Relaxed structures: Fm-3m PbSe(110) on F-43m ZnTe(110)

1 cell of PbSe(110) on 1 of ZnTe(110), with [1-10] along [1-10]; the film is strained by −1.0% and −1.0% in the plane and +1.0% along its normal. The learned potential PET-MAD placed the film on the substrate, for up to three pairs of terminations. DFT then relaxed up to 6 Å on each side of the interface, with the rest of the substrate held and the rest of the film rigid, and the same atoms of each slab alone.

The strained slab of Fm-3m PbSe(110) alone (11 Pb and 11 Se atoms), relaxed in r2SCAN+rVV10:
22
Lattice="4.303 0 0 0 6.0853 0 0 0 35.84" pbc="T T F"
Se 0.002 0.882 7.032
Pb 0.003 3.703 7.113
Pb 2.153 0.797 9.004
Se 2.154 3.868 9.049
Se 0.003 0.865 11.414
Pb 0.003 3.822 11.445
Pb 2.155 0.828 13.536
Se 2.155 3.87 13.536
Se 0.003 0.828 15.73
Pb 0.003 3.87 15.73
Pb 2.155 0.828 17.924
Se 2.155 3.87 17.924
Se 0.003 0.828 20.119
Pb 0.003 3.87 20.119
Pb 2.155 0.828 22.313
Se 2.155 3.87 22.313
Se 0.004 0.814 24.405
Pb 0.003 3.893 24.415
Pb 2.152 0.838 26.827
Se 2.154 3.862 26.811
Se 0.002 0.756 28.785
Pb 0.004 4.043 28.761
